Relaxed surfaces of CoZn3S4 (P-43m)

Miller indices refer to the conventional cell with roughly a = 5.4 Å. A slab's termination, or an adsorbate's site, needn't be the most stable one. Unless it was free, the lattice is the bulk crystal's, which may come from another functional.

A (110) slab (6 Co, 24 S and 18 Zn atoms), relaxed in r2SCAN with the first 16 atoms held:
48
Lattice="7.5879 0 0 0 10.721 0 0 0 23.5268" pbc="T T F"
Zn 1.897 2.68 10.826
Zn 5.691 2.68 10.826
S 0 4.035 10.848
S 3.794 4.035 10.804
Zn 1.897 8.041 10.826
Zn 5.691 8.041 10.826
S 0 9.396 10.848
S 3.794 9.396 10.804
Co 0 0 12.723
Zn 3.794 0 12.723
S 1.875 1.325 12.723
S 5.713 1.325 12.723
Co 0 5.361 12.723
Zn 3.794 5.361 12.723
S 1.875 6.686 12.723
S 5.713 6.686 12.723
S 0 4.095 6.902
S 3.794 4.138 6.948
S 0 9.456 6.902
S 3.794 9.498 6.948
Zn 1.901 3.041 7.465
Zn 5.687 3.041 7.465
Zn 1.901 8.402 7.465
Zn 5.687 8.402 7.465
S 1.92 1.306 8.936
S 5.668 1.306 8.936
Zn 0 5.335 8.858
Co 3.794 5.336 8.889
S 1.92 6.666 8.936
S 5.668 6.666 8.936
Zn 0 10.696 8.858
Co 3.794 10.697 8.889
S 0 4 14.587
S 3.794 4.016 14.612
S 0 9.36 14.587
S 3.794 9.376 14.612
Zn 1.914 2.628 14.694
Zn 5.674 2.628 14.694
Zn 1.914 7.988 14.694
Zn 5.674 7.988 14.694
Zn 0 0.319 16.125
Co 3.794 0.319 16.14
Zn 0 5.679 16.125
Co 3.794 5.679 16.14
S 1.912 1.403 16.657
S 5.676 1.403 16.657
S 1.912 6.763 16.657
S 5.676 6.763 16.657

A (110) slab (6 Co, 24 S and 18 Zn atoms), relaxed in r2SCAN:
48
Lattice="7.5879 0 0 0 10.721 0 0 0 25.4018" pbc="T T F"
S 1.861 1.381 6.856
S 5.727 1.381 6.856
Co 0 0.321 7.386
Zn 3.794 0.401 7.371
Zn 1.873 2.786 8.758
Zn 5.714 2.786 8.758
S 3.794 4.044 8.844
S 0 4.084 8.757
S 0 9.288 8.867
S 3.794 9.326 8.866
Zn 1.905 8.196 9.406
Zn 5.683 8.196 9.406
S 1.924 1.266 10.713
S 5.664 1.266 10.713
Zn 0 5.172 10.714
Co 3.794 5.179 10.752
Co 3.794 10.675 10.831
S 1.926 6.54 10.881
S 5.662 6.54 10.881
Zn 0 10.71 10.857
Zn 1.895 2.573 12.616
Zn 5.693 2.573 12.616
S 0 3.948 12.728
S 3.794 3.932 12.691
S 0 9.292 12.71
S 3.794 9.309 12.673
Zn 1.899 7.933 12.785
Zn 5.689 7.933 12.785
S 1.868 1.18 14.52
S 5.72 1.18 14.52
Zn 3.794 5.349 14.545
Co 0 5.314 14.571
Co 0 10.54 14.648
S 1.87 6.626 14.688
S 5.718 6.626 14.688
Zn 3.794 10.533 14.687
Zn 1.889 2.835 15.996
Zn 5.699 2.835 15.996
S 3.794 3.928 16.535
S 0 3.965 16.536
Zn 1.921 8.147 16.643
Zn 5.667 8.147 16.643
S 0 9.404 16.556
S 3.794 9.444 16.643
Co 3.794 5.681 18.018
Zn 0 5.762 18.031
S 1.933 6.742 18.545
S 5.655 6.742 18.545

A (331) slab (18 Co, 72 S and 54 Zn atoms), relaxed in r2SCAN with the first 48 atoms held:
144
Lattice="7.5879 0 0 0 33.046 0 0 0 24.1994" pbc="T T F"
Co 0 3.475 10.703
Zn 3.794 3.475 10.703
Zn 1.897 11.736 10.703
Zn 5.691 11.736 10.703
Zn 0 19.998 10.703
Co 3.794 19.998 10.703
Zn 1.897 28.259 10.703
Zn 5.691 28.259 10.703
S 1.875 4.765 11.007
S 5.713 4.765 11.007
S 0 13.05 11.035
S 3.794 13.06 10.992
S 1.919 21.288 11.007
S 5.669 21.288 11.007
S 0 29.583 10.992
S 3.794 29.573 11.035
Zn 1.897 0.431 11.933
Zn 5.691 0.431 11.933
Co 0 8.692 11.933
Zn 3.794 8.692 11.933
Zn 1.897 16.954 11.933
Zn 5.691 16.954 11.933
Zn 0 25.215 11.933
Co 3.794 25.215 11.933
S 0 1.755 12.223
S 1.875 9.982 12.238
S 5.713 9.982 12.238
S 3.794 18.278 12.223
S 1.919 26.505 12.238
S 5.669 26.505 12.238
S 3.794 1.745 12.266
S 0 18.268 12.266
Zn 1.897 5.648 13.164
Zn 5.691 5.648 13.164
Co 0 13.91 13.164
Zn 3.794 13.91 13.164
Zn 1.897 22.171 13.164
Zn 5.691 22.171 13.164
Zn 0 30.433 13.164
Co 3.794 30.433 13.164
S 0 6.972 13.454
S 3.794 6.962 13.497
S 1.875 15.199 13.469
S 5.713 15.199 13.469
S 0 23.485 13.497
S 3.794 23.495 13.454
S 1.919 31.722 13.469
S 5.669 31.722 13.469
S 1.901 5.826 7.154
S 5.687 5.826 7.154
S 0 14.075 7.171
S 3.794 14.051 7.227
S 1.893 22.349 7.154
S 5.694 22.349 7.154
S 0 30.574 7.227
S 3.794 30.598 7.171
Zn 0 4.71 7.425
Co 3.794 4.708 7.408
Co 0 21.231 7.408
Zn 3.794 21.233 7.425
Zn 1.88 12.909 7.494
Zn 5.708 12.909 7.494
Zn 1.914 29.432 7.494
Zn 5.674 29.432 7.494
S 3.794 2.658 8.424
S 0 19.181 8.424
S 0 2.648 8.469
Co 3.794 9.595 8.538
S 1.93 10.856 8.463
S 5.658 10.856 8.463
S 3.794 19.171 8.469
Co 0 26.118 8.538
S 1.864 27.379 8.463
S 5.724 27.379 8.463
Zn 1.912 1.462 8.729
Zn 5.676 1.462 8.729
Zn 0 9.726 8.735
Zn 1.882 17.985 8.729
Zn 5.706 17.985 8.729
Zn 3.794 26.249 8.735
Zn 1.926 6.468 9.39
Zn 5.662 6.468 9.39
Zn 0 14.731 9.413
Co 3.794 14.727 9.411
Zn 1.868 22.991 9.39
Zn 5.72 22.991 9.39
Co 0 31.25 9.411
Zn 3.794 31.254 9.413
S 0 7.772 9.812
S 3.794 7.772 9.79
S 1.924 16.019 9.758
S 5.664 16.019 9.758
S 0 24.295 9.79
S 3.794 24.294 9.812
S 1.87 32.542 9.758
S 5.718 32.542 9.758
Zn 0 2.548 14.521
Co 3.794 2.529 14.453
Zn 1.897 10.808 14.472
Zn 5.691 10.808 14.472
Co 0 19.052 14.453
Zn 3.794 19.071 14.521
Zn 1.897 27.331 14.472
Zn 5.69 27.331 14.472
S 1.93 3.869 14.656
S 5.658 3.869 14.656
S 0 12.158 14.66
S 3.794 12.155 14.67
S 1.864 20.392 14.656
S 5.723 20.392 14.656
S 0 28.678 14.67
S 3.794 28.681 14.66
Zn 0 7.814 15.747
Co 3.794 7.889 15.659
Zn 1.918 16.204 15.733
Zn 5.67 16.204 15.733
Zn 3.794 24.337 15.747
Co 0 24.412 15.659
Zn 1.876 32.727 15.733
Zn 5.712 32.727 15.733
S 1.939 9.07 15.938
S 5.648 9.07 15.938
S 1.855 25.593 15.938
S 5.733 25.593 15.938
S 3.794 0.92 15.978
S 0 17.443 15.978
S 0 0.927 16.057
S 3.794 17.45 16.057
Zn 1.902 5.235 16.482
Zn 5.686 5.235 16.482
Zn 0 13.505 16.521
Co 3.794 13.452 16.531
Zn 1.892 21.758 16.482
Zn 5.696 21.758 16.482
Co 0 29.975 16.531
Zn 3.794 30.028 16.521
S 3.794 6.22 17.219
S 1.933 14.387 17.244
S 5.655 14.387 17.244
S 0 22.743 17.219
S 1.861 30.91 17.244
S 5.727 30.91 17.244
S 0 6.092 17.296
S 3.794 22.615 17.296

A (331) slab (18 Co, 72 S and 54 Zn atoms), relaxed in r2SCAN with the first 48 atoms held:
144
Lattice="7.5879 0 0 0 33.046 0 0 0 24.1994" pbc="T T F"
Co 0 3.475 10.703
Zn 3.794 3.475 10.703
Zn 1.897 11.736 10.703
Zn 5.691 11.736 10.703
Zn 0 19.998 10.703
Co 3.794 19.998 10.703
Zn 1.897 28.259 10.703
Zn 5.691 28.259 10.703
S 1.875 4.765 11.007
S 5.713 4.765 11.007
S 0 13.05 11.035
S 3.794 13.06 10.992
S 1.919 21.288 11.007
S 5.669 21.288 11.007
S 0 29.583 10.992
S 3.794 29.573 11.035
Zn 1.897 0.431 11.933
Zn 5.691 0.431 11.933
Co 0 8.692 11.933
Zn 3.794 8.692 11.933
Zn 1.897 16.954 11.933
Zn 5.691 16.954 11.933
Zn 0 25.215 11.933
Co 3.794 25.215 11.933
S 0 1.755 12.223
S 1.875 9.982 12.238
S 5.713 9.982 12.238
S 3.794 18.278 12.223
S 1.919 26.505 12.238
S 5.669 26.505 12.238
S 3.794 1.745 12.266
S 0 18.268 12.266
Zn 1.897 5.648 13.164
Zn 5.691 5.648 13.164
Co 0 13.91 13.164
Zn 3.794 13.91 13.164
Zn 1.897 22.171 13.164
Zn 5.691 22.171 13.164
Zn 0 30.433 13.164
Co 3.794 30.433 13.164
S 0 6.972 13.454
S 3.794 6.962 13.497
S 1.875 15.199 13.469
S 5.713 15.199 13.469
S 0 23.485 13.497
S 3.794 23.495 13.454
S 1.919 31.722 13.469
S 5.669 31.722 13.469
S 1.916 5.8 7.176
S 5.672 5.8 7.176
S 0 14.077 7.168
S 3.794 14.057 7.224
S 1.878 22.323 7.176
S 5.71 22.323 7.176
S 0 30.58 7.224
S 3.794 30.6 7.168
Co 3.794 4.63 7.346
Co 0 21.153 7.346
Zn 0 4.717 7.439
Zn 3.794 21.24 7.439
Zn 1.882 12.91 7.494
Zn 5.706 12.91 7.494
Zn 1.912 29.433 7.494
Zn 5.676 29.433 7.494
S 3.794 2.633 8.424
S 0 19.156 8.424
S 0 2.645 8.464
Co 3.794 9.592 8.529
S 1.937 10.86 8.462
S 5.651 10.86 8.462
S 3.794 19.168 8.464
Co 0 26.115 8.529
S 1.857 27.383 8.462
S 5.731 27.383 8.462
Zn 1.899 1.448 8.73
Zn 5.689 1.448 8.73
Zn 0 9.751 8.732
Zn 1.895 17.971 8.73
Zn 5.693 17.971 8.73
Zn 3.794 26.274 8.732
Zn 1.911 6.487 9.405
Zn 5.677 6.487 9.405
Zn 0 14.722 9.411
Co 3.794 14.721 9.411
Zn 1.883 23.01 9.405
Zn 5.705 23.01 9.405
Co 0 31.244 9.411
Zn 3.794 31.245 9.411
S 0 7.789 9.804
S 3.794 7.768 9.785
S 1.924 16.012 9.761
S 5.664 16.012 9.761
S 0 24.291 9.785
S 3.794 24.312 9.804
S 1.87 32.535 9.761
S 5.718 32.535 9.761
Zn 0 2.55 14.524
Co 3.794 2.532 14.454
Zn 1.895 10.796 14.481
Zn 5.693 10.796 14.481
Co 0 19.055 14.454
Zn 3.794 19.073 14.524
Zn 1.899 27.319 14.481
Zn 5.689 27.319 14.481
S 1.93 3.868 14.656
S 5.657 3.868 14.656
S 0 12.158 14.652
S 3.794 12.153 14.664
S 1.863 20.391 14.656
S 5.724 20.391 14.656
S 0 28.676 14.664
S 3.794 28.681 14.652
Co 3.794 7.885 15.663
Zn 1.922 16.197 15.732
Zn 5.666 16.197 15.732
Co 0 24.408 15.663
Zn 1.872 32.72 15.732
Zn 5.716 32.72 15.732
Zn 0 7.836 15.76
Zn 3.794 24.359 15.76
S 3.794 0.915 15.968
S 1.939 9.081 15.958
S 5.649 9.081 15.958
S 0 17.438 15.968
S 1.855 25.604 15.958
S 5.733 25.604 15.958
S 0 0.925 16.056
S 3.794 17.448 16.056
Zn 1.903 5.24 16.484
Zn 5.684 5.24 16.484
Co 3.794 13.445 16.526
Zn 0 13.496 16.516
Zn 1.891 21.763 16.484
Zn 5.697 21.763 16.484
Co 0 29.968 16.526
Zn 3.794 30.019 16.516
S 3.794 6.212 17.223
S 1.933 14.382 17.24
S 5.655 14.382 17.24
S 0 22.735 17.223
S 1.861 30.905 17.24
S 5.727 30.905 17.24
S 0 6.091 17.291
S 3.794 22.614 17.291

A (210) slab (6 Co, 24 S and 18 Zn atoms), relaxed in r2SCAN with the first 23 atoms held:
48
Lattice="5.3654 0 0 0 11.9887 0 0 0 29.6139" pbc="T T F"
Co 0 2.392 11.808
Zn 2.683 8.387 11.808
S 1.326 0.614 12.401
S 4.04 6.595 12.428
Zn 2.683 4.789 13.008
Zn 0 10.784 13.008
S 4.04 2.984 13.587
S 1.326 8.964 13.615
Zn 2.683 1.192 14.207
Co 0 7.186 14.207
S 1.326 5.408 14.8
S 4.04 11.388 14.828
Zn 0 3.589 15.407
Zn 2.683 9.583 15.407
S 1.326 1.77 16.014
S 4.04 7.778 15.986
Zn 2.683 5.986 16.606
Co 0 11.98 16.606
S 4.04 4.193 17.227
S 1.326 10.202 17.199
Zn 2.683 2.388 17.806
Zn 0 8.382 17.806
S 4.04 0.583 18.385
S 4.254 8.881 7.512
Zn 2.754 10.318 8.013
Zn 3.109 7.252 8.649
S 4.153 5.3 8.684
S 1.218 11.554 8.8
Co 0.053 9.661 9.393
Zn 3.06 3.701 9.835
S 4.149 1.768 9.985
S 1.342 7.823 9.975
Zn 2.685 0.115 10.597
Zn 5.357 5.969 10.557
S 1.321 4.184 11.22
S 4.03 10.194 11.161
S 1.319 6.554 18.438
Co 5.363 4.708 19.02
Zn 2.664 10.807 19.053
S 1.409 3.054 19.645
S 4.054 8.982 19.626
Zn 0.368 1.104 19.809
Zn 2.739 7.102 20.212
S 3.945 5.199 20.818
S 1.444 11.442 20.914
Co 0.326 9.549 21.08
Zn 0.075 6.479 21.613
S 1.554 7.938 22.119

A (100) slab (2 Co, 8 S and 6 Zn atoms), relaxed in r2SCAN:
16
Lattice="5.3654 0 0 0 5.3654 0 0 0 24.741" pbc="T T F"
Zn 0 2.683 8.102
S 1.477 1.173 8.309
S 3.888 4.192 8.309
Co 0 0 9.667
Zn 2.683 2.683 9.676
S 4.055 1.338 11.015
S 1.31 4.027 11.015
Zn 2.683 0 12.344
Zn 0 2.683 12.397
S 1.338 1.311 13.726
S 4.027 4.055 13.726
Co 0 0 15.071
Zn 2.683 2.683 15.065
S 4.193 1.476 16.43
S 1.172 3.89 16.43
Zn 2.683 0 16.642

A (110) slab (12 Co, 48 S and 36 Zn atoms), relaxed in r2SCAN:
96
Lattice="7.5879 0 0 0 21.442 0 0 0 25.4457" pbc="T T F"
S 0 14.766 6.869
S 3.794 14.786 6.914
S 0 20.154 6.874
S 3.794 20.225 6.932
Zn 1.893 13.75 7.455
Zn 5.695 13.75 7.455
Zn 1.905 19.161 7.462
Zn 5.682 19.161 7.462
Zn 0 0.146 8.726
Co 3.794 0.074 8.845
S 1.943 1.379 8.805
S 5.645 1.379 8.805
S 1.921 6.625 8.83
S 5.667 6.625 8.83
Co 3.794 16.045 8.84
Zn 0 16.091 8.798
S 1.925 11.946 8.881
S 5.663 11.946 8.881
S 1.929 17.369 8.907
S 5.659 17.369 8.907
Co 3.794 5.466 9.289
Co 3.794 10.752 9.295
Zn 0 5.568 9.376
Zn 0 10.891 9.41
Zn 1.896 2.535 10.73
Zn 5.691 2.535 10.73
S 3.794 14.686 10.716
S 3.794 20.085 10.721
Zn 1.907 7.847 10.772
Zn 5.681 7.847 10.772
S 0 14.7 10.75
Zn 1.879 18.755 10.821
Zn 5.709 18.755 10.821
S 0 20.113 10.755
S 0 3.924 10.941
S 3.794 3.93 10.923
S 0 9.244 10.911
S 3.794 9.239 10.907
Zn 1.895 13.361 10.885
Zn 5.693 13.361 10.885
Zn 3.794 16.013 12.648
Zn 3.794 21.361 12.633
S 1.87 1.241 12.73
S 5.718 1.241 12.73
S 1.87 11.962 12.716
S 5.718 11.962 12.716
Co 0 15.994 12.652
S 1.869 17.335 12.681
S 5.718 17.335 12.681
Co 0 21.34 12.663
Co 0 5.273 12.793
Zn 3.794 5.292 12.798
S 1.869 6.614 12.765
S 5.718 6.614 12.765
Co 0 10.619 12.783
Zn 3.794 10.64 12.812
S 0 14.645 14.504
S 3.794 14.651 14.523
S 0 19.965 14.535
S 3.794 19.96 14.539
Zn 1.895 2.64 14.561
Zn 5.693 2.64 14.561
Zn 1.879 8.034 14.624
Zn 5.709 8.034 14.624
S 0 3.979 14.696
S 3.794 3.965 14.73
S 0 9.392 14.69
S 3.794 9.364 14.725
Zn 1.896 13.256 14.716
Zn 5.691 13.256 14.716
Zn 1.907 18.568 14.674
Zn 5.681 18.568 14.674
Zn 0 0.17 16.035
Zn 0 16.289 16.069
Co 3.794 0.031 16.151
Co 3.794 16.187 16.157
S 1.929 6.648 16.538
S 5.659 6.648 16.538
S 1.925 1.225 16.565
S 5.663 1.225 16.565
Co 3.794 5.324 16.605
Zn 0 5.37 16.648
Co 3.794 10.795 16.6
S 1.943 12.1 16.641
S 5.645 12.1 16.641
S 1.921 17.346 16.616
S 5.667 17.346 16.616
Zn 0 10.867 16.72
Zn 1.893 3.029 17.991
Zn 5.695 3.029 17.991
Zn 1.905 8.44 17.984
Zn 5.682 8.44 17.984
S 3.794 4.065 18.531
S 3.794 9.504 18.514
S 0 4.045 18.577
S 0 9.433 18.571
